Relaxed structures from a DFT study of these cases:
- TiCl4 adsorbed on a full inhibitor layer of butanethiol (bound by BuSH + OH* → C4H9S* + H2O; 2.7 per nm²) on amorphous TiO2 with 4.1 OH per nm²
- the reaction O-H* + TiCl4 → O-TiCl3* + HCl at a full inhibitor layer of butanethiol (bound by BuSH + OH* → C4H9S* + H2O; 2.7 per nm²) on amorphous TiO2 with 4.1 OH per nm²
- the reaction [C4H9S]* + TiCl4 → Cl* + [C4H9S]TiCl3 at a full inhibitor layer of butanethiol (bound by BuSH + OH* → C4H9S* + H2O; 2.7 per nm²) on amorphous TiO2 with 4.1 OH per nm²
- TiCl4 adsorbed on a full inhibitor layer of butanethiol (bound by BuSH + OH* → C4H9S* + H2O; 2.7 per nm²), less one molecule per cell, on amorphous TiO2 with 4.1 OH per nm²
- the reaction O-H* + TiCl4 → O-TiCl3* + HCl at a full inhibitor layer of butanethiol (bound by BuSH + OH* → C4H9S* + H2O; 2.7 per nm²), less one molecule per cell, on amorphous TiO2 with 4.1 OH per nm²
- the reaction [C4H9S]* + TiCl4 → Cl* + [C4H9S]TiCl3 at a full inhibitor layer of butanethiol (bound by BuSH + OH* → C4H9S* + H2O; 2.7 per nm²), less one molecule per cell, on amorphous TiO2 with 4.1 OH per nm²

They can include metastable forms and reference structures, such as a clean host or a free molecule. Learned potentials proposed many of the starting structures, and made any amorphous part.

A slab (C12H30O72S3Ti36), relaxed in r2SCAN+rVV10 with the first 47 atoms held:
153
Lattice="13 0 0 -6.5 11.2583 0 0 0 27.5" pbc="T T F"
O 7.145 3.862 6
O -3.152 5.491 6.403
O 4.19 3.112 6.476
O 3.922 0.177 6.751
Ti 8.773 4.061 6.781
O -2.293 8.465 6.923
O 9.6 2.466 7.042
Ti 5.65 3.967 7.069
Ti -2.344 6.75 7.476
Ti 3.905 1.723 7.724
O 5.365 5.664 7.66
Ti -2.189 10.043 7.885
O -0.652 6.258 7.987
Ti 9.406 1.253 8.396
O 8.118 4.448 8.43
O 4.618 8.38 8.356
O 4.009 11.092 8.418
O 5.609 2.754 8.466
O 7.615 0.843 8.588
O 2.293 1.978 8.579
O -0.467 9.516 8.633
O -3.709 9.711 8.83
Ti 5.281 6.845 9.042
O 4.681 0.531 9.054
O -3.212 6.684 9.059
O 7.301 7.459 9.077
O 1.489 4.777 9.332
O 6.505 10.214 9.357
Ti 4.756 9.804 9.48
Ti 6.247 1.338 9.596
Ti 8.244 5.801 9.605
Ti 0.101 5.889 9.558
Ti -5.105 9.102 9.731
O 9.809 2.031 9.945
O 3.756 6.204 9.909
Ti 1.299 1.832 10.098
Ti 0.307 9.35 10.187
O 2.165 9.78 10.227
O -0.526 1.768 10.281
O 6.402 5.481 10.282
O 0.693 7.411 10.531
Ti 2.87 4.807 10.566
O -1.097 5.112 10.661
O 4.293 3.589 10.766
O 5.373 8.192 10.752
O -0.17 11.157 10.923
O 1.778 0.325 10.963
O 6.784 2.577 11.073
Ti 10.989 1.419 11.196
O 8.909 5.042 11.157
O 1.81 3.089 11.325
O -1.381 8.982 11.287
O 4.377 10.733 11.258
Ti 5.8 4.265 11.449
O -4.391 8.741 11.424
Ti -2.45 4.952 11.841
Ti 2.669 10.134 11.954
O 1.962 5.515 12.1
O 8.762 0.714 12.181
O 10.694 3.042 12.155
O 4.681 5.614 12.342
Ti 1.525 7.306 12.288
Ti -2.85 8.573 12.327
Ti 5.085 7.525 12.383
O 3.132 8.155 12.353
O 0.933 9.354 12.437
O -2.434 6.764 12.534
Ti -0.759 10.422 12.621
Ti 2.152 0.101 12.734
Ti 7.442 1.846 12.681
O -2.707 10.59 12.741
O 6.81 7.002 12.984
O 11.934 1.161 13.133
Ti 1.864 3.43 13.191
O 6.286 3.905 13.33
O 6.206 0.765 13.441
O 5.483 8.999 13.513
O 2.182 1.677 13.562
O -5.564 10.364 13.642
O -2.213 4.75 13.792
O 0.511 6.885 13.84
Ti -1.495 2.997 13.884
O 0.232 3.682 13.893
H 0.253 5.953 13.937
O -1.143 9.181 14.004
Ti 5.457 10.816 14.017
O 8.343 2.634 14.114
O -3.769 8.181 14.064
Ti 7.316 8.347 14.054
O 3.531 10.517 14.064
O 3.216 4.059 14.236
Ti 4.742 4.995 14.176
Ti -2.921 6.442 14.437
O 4.319 6.75 14.577
H 7.041 0.338 14.928
O 8.554 5.584 15.012
Ti 7.446 4.189 15.06
H 0.422 1.942 15.339
Ti -0.337 8.253 15.291
O 10.716 2.408 15.38
O 1.455 8.792 15.427
O 7.84 0.313 15.485
O -1.624 6.868 15.548
Ti 2.705 10.038 15.643
O 5.86 4.835 15.653
O 6.756 7.911 15.697
Ti 8.984 1.856 15.793
Ti 5 7.507 16.11
H -2.861 9.864 16.072
H 1.657 1.081 16.21
H 3.818 1.266 16.253
C 0.611 1.387 16.252
S 6.1 11.122 16.255
O 4.059 9.009 16.37
O 8.063 3.173 16.526
H 0.409 4.167 16.459
O 9.685 0.337 16.88
H 1.987 3.566 16.924
H 10.662 0.324 17.013
H 5.348 0.824 16.989
C -2.576 9.788 17.126
C 4.302 1.058 17.218
S -0.786 9.403 17.23
C 0.95 3.66 17.266
C 0.343 2.269 17.464
H -0.736 2.365 17.625
H 4.61 3.181 17.617
H -3.13 8.957 17.566
C -2.845 11.094 17.863
H -3.931 11.233 17.926
S 4.617 6.248 17.991
C 4.245 2.284 18.119
H 1.342 5.493 18.349
H 0.757 1.796 18.362
H 6.185 8.699 18.449
H 3.223 2.482 18.456
C 0.9 4.512 18.526
H 3.2 8.073 18.729
H -0.131 4.658 18.862
H 4.971 9.886 18.873
H -2.488 10.998 18.895
H 4.857 2.131 19.011
C 3.866 7.373 19.236
H 1.456 4.041 19.342
C 5.676 9.166 19.301
H -5.76 10.646 19.573
H 3.256 6.719 19.863
C 4.903 8.109 20.072
C 6.708 9.89 20.154
H 5.596 7.383 20.512
H 7.449 9.193 20.55
H 4.376 8.586 20.908
H 6.236 10.392 21.003

A slab (C12Cl4H30O72S3Ti37), relaxed in r2SCAN+rVV10 with the first 47 atoms held:
158
Lattice="13 0 0 -6.5 11.2583 0 0 0 27.5" pbc="T T F"
O 7.145 3.862 6
O -3.152 5.491 6.403
O 4.19 3.112 6.476
O 3.922 0.177 6.751
Ti 8.773 4.061 6.781
O -2.293 8.465 6.923
O 9.6 2.466 7.042
Ti 5.65 3.967 7.069
Ti -2.344 6.75 7.476
Ti 3.905 1.723 7.724
O 5.365 5.664 7.66
Ti -2.189 10.043 7.885
O -0.652 6.258 7.987
Ti 9.406 1.253 8.396
O 8.118 4.448 8.43
O 4.618 8.38 8.356
O 4.009 11.092 8.418
O 5.609 2.754 8.466
O 7.615 0.843 8.588
O 2.293 1.978 8.579
O -0.467 9.516 8.633
O -3.709 9.711 8.83
Ti 5.281 6.845 9.042
O 4.681 0.531 9.054
O -3.212 6.684 9.059
O 7.301 7.459 9.077
O 1.489 4.777 9.332
O 6.505 10.214 9.357
Ti 4.756 9.804 9.48
Ti 6.247 1.338 9.596
Ti 8.244 5.801 9.605
Ti 0.101 5.889 9.558
Ti -5.105 9.102 9.731
O 9.809 2.031 9.945
O 3.756 6.204 9.909
Ti 1.299 1.832 10.098
Ti 0.307 9.35 10.187
O 2.165 9.78 10.227
O -0.526 1.768 10.281
O 6.402 5.481 10.282
O 0.693 7.411 10.531
Ti 2.87 4.807 10.566
O -1.097 5.112 10.661
O 4.293 3.589 10.766
O 5.373 8.192 10.752
O -0.17 11.157 10.923
O 1.778 0.325 10.963
O 6.782 2.579 11.084
Ti 10.992 1.417 11.193
O 8.92 5.04 11.154
O 4.381 10.737 11.247
O 1.792 3.082 11.331
O -1.383 8.975 11.286
O -4.399 8.736 11.428
Ti 5.79 4.273 11.457
Ti -2.438 4.948 11.841
Ti 2.685 10.093 11.944
O 1.987 5.47 12.109
O 8.788 0.702 12.195
O 10.701 3.047 12.162
Ti 1.497 7.271 12.317
Ti -2.855 8.582 12.316
O 4.677 5.641 12.353
Ti 5.072 7.564 12.392
O 3.135 8.184 12.397
O 0.934 9.388 12.402
O -2.456 6.76 12.537
Ti -0.73 10.415 12.618
Ti 2.201 0.146 12.737
Ti 7.469 1.82 12.665
O -2.682 10.567 12.77
O 6.8 7.023 12.994
O 11.99 1.177 13.099
Ti 1.866 3.475 13.204
O 6.233 3.92 13.348
O 6.235 0.743 13.457
O 2.315 1.726 13.547
O 5.525 9.058 13.485
O 0.492 6.963 13.742
O -5.5 10.405 13.663
O -2.166 4.771 13.81
Ti -1.469 2.997 13.879
O 0.272 3.569 13.98
Ti 7.333 8.374 14.036
O -1.072 9.144 14.024
Ti 5.529 10.872 14.021
O 8.319 2.657 14.098
O -3.742 8.182 14.067
O 3.609 10.586 14.12
Ti 4.715 5.045 14.185
O 3.134 4.191 14.332
Ti -2.934 6.428 14.407
O 4.324 6.798 14.602
H 7.102 0.367 14.903
O 8.535 5.626 14.899
Ti 7.411 4.215 15.018
Ti -0.106 8.117 15.09
O 10.704 2.361 15.323
O 1.464 8.983 15.329
O 7.869 0.368 15.508
O 5.861 4.89 15.649
H 1.882 5.548 15.553
O -1.693 6.921 15.693
O 6.766 7.97 15.684
Ti 2.793 10.134 15.677
H -2.011 10.543 15.652
Ti 8.976 1.913 15.797
H 1.465 1.439 15.995
Ti 5.032 7.535 16.142
H -0.074 2.299 16.175
S 6.122 11.159 16.273
H 5.438 1.522 16.385
O 4.041 9.005 16.43
C 0.524 1.47 16.548
O 8.041 3.249 16.491
Cl 1.367 6.11 16.603
H -3.182 9.713 16.684
C -2.249 10.277 16.682
O 9.7 0.418 16.923
H 10.678 0.413 17.055
H 3.257 0.799 17.25
S -0.904 9.165 17.32
C 5.356 1.199 17.434
Cl -2.124 4.64 17.504
C 4.162 0.261 17.556
Ti -1.861 6.881 17.636
H 6.274 0.648 17.659
H 2.237 3.164 17.684
C 0.751 1.649 18.042
S 4.791 6.265 18.03
H 4.391 3.039 18.069
H 0.644 3.787 18.064
Cl -3.858 7.53 18.234
C 5.248 2.418 18.337
C 1.367 3.012 18.334
H 6.136 3.046 18.263
H 1.394 0.847 18.418
H -0.205 1.557 18.572
H 6.323 8.636 18.626
H -2.485 11.229 18.602
H 3.326 8.066 18.735
H 5.164 9.877 19.06
Cl -0.408 6.754 19.325
C 3.958 7.349 19.261
H 5.132 2.119 19.382
C 5.81 9.096 19.479
C 1.774 3.172 19.79
H 3.309 6.682 19.83
H -5.534 10.44 19.895
H 2.22 4.154 19.964
H 2.508 2.416 20.081
C 4.953 8.048 20.175
C 6.843 9.709 20.413
H 0.91 3.074 20.453
H 5.599 7.299 20.644
H 7.505 8.939 20.817
H 4.386 8.523 20.985
H 6.366 10.214 21.256

A slab (C12Cl3H29O72S3Ti37), relaxed in r2SCAN+rVV10 with the first 47 atoms held:
156
Lattice="13 0 0 -6.5 11.2583 0 0 0 27.5" pbc="T T F"
O 7.145 3.862 6
O -3.152 5.491 6.403
O 4.19 3.112 6.476
O 3.922 0.177 6.751
Ti 8.773 4.061 6.781
O -2.293 8.465 6.923
O 9.6 2.466 7.042
Ti 5.65 3.967 7.069
Ti -2.344 6.75 7.476
Ti 3.905 1.723 7.724
O 5.365 5.664 7.66
Ti -2.189 10.043 7.885
O -0.652 6.258 7.987
Ti 9.406 1.253 8.396
O 8.118 4.448 8.43
O 4.618 8.38 8.356
O 4.009 11.092 8.418
O 5.609 2.754 8.466
O 7.615 0.843 8.588
O 2.293 1.978 8.579
O -0.467 9.516 8.633
O -3.709 9.711 8.83
Ti 5.281 6.845 9.042
O 4.681 0.531 9.054
O -3.212 6.684 9.059
O 7.301 7.459 9.077
O 1.489 4.777 9.332
O 6.505 10.214 9.357
Ti 4.756 9.804 9.48
Ti 6.247 1.338 9.596
Ti 8.244 5.801 9.605
Ti 0.101 5.889 9.558
Ti -5.105 9.102 9.731
O 9.809 2.031 9.945
O 3.756 6.204 9.909
Ti 1.299 1.832 10.098
Ti 0.307 9.35 10.187
O 2.165 9.78 10.227
O -0.526 1.768 10.281
O 6.402 5.481 10.282
O 0.693 7.411 10.531
Ti 2.87 4.807 10.566
O -1.097 5.112 10.661
O 4.293 3.589 10.766
O 5.373 8.192 10.752
O -0.17 11.157 10.923
O 1.778 0.325 10.963
O 6.791 2.577 11.091
O 8.898 5.016 11.146
Ti 10.989 1.415 11.194
O 1.795 3.088 11.327
O -1.368 8.974 11.312
O 4.393 10.727 11.255
O -4.401 8.771 11.432
Ti 5.797 4.265 11.451
Ti -2.454 4.93 11.817
Ti 2.687 10.101 11.929
O 1.986 5.48 12.108
O 8.828 0.713 12.185
O 10.694 3.042 12.151
O 4.693 5.648 12.338
Ti 1.523 7.28 12.315
Ti -2.859 8.604 12.317
Ti 5.079 7.565 12.392
O 3.143 8.191 12.375
O 0.95 9.378 12.416
O -2.505 6.767 12.492
Ti 2.196 0.133 12.733
Ti 7.501 1.819 12.665
Ti -0.713 10.375 12.676
O -2.673 10.575 12.785
O 6.809 7.052 12.985
O 11.965 1.19 13.119
Ti 1.858 3.476 13.199
O 6.239 3.92 13.352
O 6.311 0.713 13.461
O 2.255 1.712 13.537
O 5.501 9.061 13.504
O -5.516 10.404 13.666
O -2.203 4.774 13.765
O 0.582 7.005 13.805
Ti -1.469 3.015 13.88
O 0.252 3.604 13.967
Ti 5.525 10.873 14.026
O 8.337 2.65 14.123
O -3.757 8.198 14.07
Ti 7.307 8.386 14.062
O -1.068 9.127 14.081
Ti 4.71 5.055 14.166
O 3.603 10.619 14.178
O 3.196 4.113 14.256
Ti -3.004 6.434 14.331
O 4.288 6.815 14.562
O 8.482 5.616 14.809
H 7.158 0.43 14.958
Ti 7.378 4.214 15.024
H 5.241 2.17 15.079
Ti -0.04 8.079 15.146
O 10.76 2.474 15.398
O 1.39 9.102 15.434
H 3.79 0.218 15.611
O 7.884 0.448 15.611
O 5.858 4.966 15.637
O -1.696 6.772 15.597
O 6.726 7.941 15.693
Ti 2.802 10.195 15.743
Ti 9.027 1.985 15.828
H 0.436 2.143 15.795
H -1.037 11.133 15.97
H 1.758 1.022 16.112
C 4.956 1.964 16.114
Ti 4.979 7.508 16.121
C 4.617 0.495 16.278
H 4.106 2.607 16.343
S 6.147 11.149 16.269
C 0.764 1.331 16.442
O 4.016 9.005 16.441
O 8.103 3.328 16.517
H 5.774 2.254 16.777
O 9.766 0.477 16.948
Cl 0.792 6.576 17.041
H 10.746 0.479 17.059
H -3.238 9.568 17.097
Ti -1.62 6.663 17.434
H 1.238 3.853 17.509
C 4.259 0.128 17.708
H 2.647 2.831 17.679
S -1.002 8.905 17.75
C 0.771 1.791 17.893
Cl -3.778 6.99 17.868
C -2.54 9.908 17.863
H 3.369 0.682 18.026
S 4.627 6.202 17.973
C 1.65 3.021 18.087
H -0.252 2.024 18.207
H 5.068 0.429 18.383
H 6.401 8.446 18.41
H 1.114 0.972 18.535
Cl -1.466 4.717 18.526
H 3.376 8.1 18.811
H -2.969 9.675 18.838
H 5.346 9.754 18.912
C 4.005 7.338 19.274
C 5.984 8.948 19.291
H -5.271 10.213 19.509
C 1.778 3.415 19.552
H 2.385 4.315 19.658
H 3.371 6.719 19.911
H 0.798 3.611 19.992
H 2.252 2.618 20.131
C 5.136 7.963 20.081
C 7.129 9.526 20.109
H 5.773 7.168 20.485
H 7.791 8.734 20.468
H 4.689 8.476 20.941
H 6.763 10.078 20.978

A slab (C12H30O72S3Ti36), relaxed in r2SCAN+rVV10 with the first 47 atoms held:
153
Lattice="13 0 0 -6.5 11.2583 0 0 0 27.5" pbc="T T F"
O 7.145 3.862 6
O -3.152 5.491 6.403
O 4.19 3.112 6.476
O 3.922 0.177 6.751
Ti 8.773 4.061 6.781
O -2.293 8.465 6.923
O 9.6 2.466 7.042
Ti 5.65 3.967 7.069
Ti -2.344 6.75 7.476
Ti 3.905 1.723 7.724
O 5.365 5.664 7.66
Ti -2.189 10.043 7.885
O -0.652 6.258 7.987
Ti 9.406 1.253 8.396
O 8.118 4.448 8.43
O 4.618 8.38 8.356
O 4.009 11.092 8.418
O 5.609 2.754 8.466
O 7.615 0.843 8.588
O 2.293 1.978 8.579
O -0.467 9.516 8.633
O -3.709 9.711 8.83
Ti 5.281 6.845 9.042
O 4.681 0.531 9.054
O -3.212 6.684 9.059
O 7.301 7.459 9.077
O 1.489 4.777 9.332
O 6.505 10.214 9.357
Ti 4.756 9.804 9.48
Ti 6.247 1.338 9.596
Ti 8.244 5.801 9.605
Ti 0.101 5.889 9.558
Ti -5.105 9.102 9.731
O 9.809 2.031 9.945
O 3.756 6.204 9.909
Ti 1.299 1.832 10.098
Ti 0.307 9.35 10.187
O 2.165 9.78 10.227
O -0.526 1.768 10.281
O 6.402 5.481 10.282
O 0.693 7.411 10.531
Ti 2.87 4.807 10.566
O -1.097 5.112 10.661
O 4.293 3.589 10.766
O 5.373 8.192 10.752
O -0.17 11.157 10.923
O 1.778 0.325 10.963
O 6.788 2.579 11.07
Ti 10.989 1.42 11.197
O 8.91 5.045 11.158
O 1.806 3.09 11.326
O -1.375 8.982 11.299
O 4.381 10.732 11.26
Ti 5.802 4.263 11.448
O -4.394 8.735 11.423
Ti -2.448 4.953 11.842
Ti 2.669 10.134 11.954
O 1.959 5.515 12.102
O 8.771 0.716 12.181
O 10.699 3.044 12.157
O 4.682 5.611 12.34
Ti 1.524 7.307 12.289
Ti -2.857 8.573 12.325
Ti 5.085 7.522 12.382
O 3.133 8.154 12.351
O 0.938 9.356 12.44
O -2.427 6.766 12.535
Ti -0.755 10.421 12.626
Ti 2.155 0.102 12.734
Ti 7.451 1.852 12.679
O -2.706 10.584 12.744
O 6.812 6.998 12.984
O 11.935 1.164 13.133
Ti 1.861 3.435 13.193
O 6.289 3.904 13.33
O 6.217 0.771 13.432
O 5.489 8.995 13.505
O 2.183 1.681 13.556
O -5.56 10.365 13.644
O -2.205 4.752 13.794
O 0.51 6.902 13.842
Ti -1.491 2.997 13.89
O 0.236 3.676 13.918
H 0.248 5.972 13.947
O -1.119 9.219 14.04
Ti 5.455 10.811 14.005
O 8.351 2.639 14.115
O -3.763 8.184 14.061
Ti 7.318 8.343 14.052
O 3.533 10.503 14.066
O 3.216 4.062 14.233
Ti 4.745 4.994 14.173
Ti -2.91 6.445 14.437
O 4.319 6.751 14.566
H 7.06 0.343 14.91
O 8.565 5.587 15.015
Ti 7.453 4.196 15.06
Ti -0.33 8.266 15.319
H 0.424 1.925 15.363
O 10.719 2.405 15.385
O 7.854 0.312 15.475
O 1.459 8.791 15.467
O 5.872 4.863 15.646
O -1.618 6.876 15.55
O 6.758 7.902 15.693
Ti 2.718 10.033 15.654
Ti 8.986 1.857 15.794
H 5.038 0.644 15.878
H 3.557 1.597 15.893
H -2.794 9.973 16.002
H 1.662 0.98 16.141
Ti 5.005 7.485 16.109
C 0.634 1.323 16.241
S 6.078 11.093 16.245
O 4.065 8.988 16.375
C 4.471 1.381 16.451
H 5.054 2.305 16.482
O 8.068 3.18 16.524
H 0.834 4.048 16.561
O 9.682 0.334 16.889
H 10.658 0.325 17.026
C -2.622 9.715 17.05
H 2.273 3.27 17.186
H -3.168 8.791 17.256
S -0.83 9.393 17.264
C 1.219 3.471 17.408
C 0.447 2.155 17.5
H -0.618 2.367 17.645
H -4.147 11.011 17.733
C 4.209 0.882 17.868
S 4.624 6.215 17.985
C -3.09 10.837 17.97
H 5.173 0.737 18.363
H 0.779 1.582 18.374
H 3.686 1.654 18.441
H 6.2 8.671 18.483
H 1.653 5.238 18.578
C 1.11 4.298 18.681
H 3.196 8.03 18.727
H 0.068 4.531 18.911
H 4.963 9.845 18.881
H -3.064 10.487 19.006
C 3.864 7.331 19.234
C 5.668 9.133 19.324
H 1.529 3.76 19.535
H -5.794 10.631 19.635
H 3.255 6.673 19.857
C 4.891 8.068 20.081
C 6.669 9.869 20.202
H 5.584 7.345 20.524
H 7.408 9.18 20.616
H 4.355 8.539 20.913
H 6.17 10.364 21.039
